Relaxed point defects in C6Zr8Pb5 (P2/m)

Each is one defect in a periodic cell, named by the atoms that it adds and removes. Nearby atoms may have rearranged, and its site needn't be the most stable one. Unless it was free, the lattice is the bulk crystal's, which may come from another functional.

One interstitial He atom (C12HePb10Zr16), relaxed in r2SCAN with the lattice free:
39
Lattice="0 -6.7631 0 5.7223 0 18.4921 -0.1238 -16.9078 18.5004" pbc="T T T"
Zr -0.004 -10.186 3.857
Zr -0.005 -6.804 3.857
Pb 1.016 -8.5 6.46
Pb 0.997 -5.114 6.455
Pb -0.038 -13.615 9.194
Pb 1.829 -10.192 11.908
Pb 1.832 -6.81 11.919
Zr 2.781 -8.497 14.533
Zr 2.782 -5.115 14.532
C 0.838 -15.259 15.68
C 0.839 -11.877 15.68
C 3.764 -6.805 15.663
C 3.764 -3.424 15.663
Zr 1.815 -13.568 17.148
Zr 1.816 -10.187 17.149
Zr 4.739 -5.114 17.143
Zr 4.74 -1.733 17.143
C 2.793 -11.877 18.446
C 2.793 -8.496 18.446
Zr 0.847 -18.641 19.749
Zr 0.847 -15.259 19.749
Zr 3.771 -10.187 19.744
Zr 3.771 -6.806 19.743
C 1.823 -20.332 21.229
C 1.823 -16.95 21.229
C 4.748 -11.877 21.212
C 4.747 -8.496 21.212
Zr 2.805 -18.641 22.359
Zr 2.805 -15.259 22.36
Pb 3.755 -16.955 24.973
Pb 3.757 -13.573 24.984
He 2.731 -22.064 27.696
Pb 5.624 -10.233 27.698
Pb 4.57 -18.645 30.432
Pb 4.589 -15.259 30.437
Zr 5.591 -16.949 33.035
Zr 5.591 -13.567 33.035
C 5.592 -20.331 36.942
C 5.592 -16.95 36.942
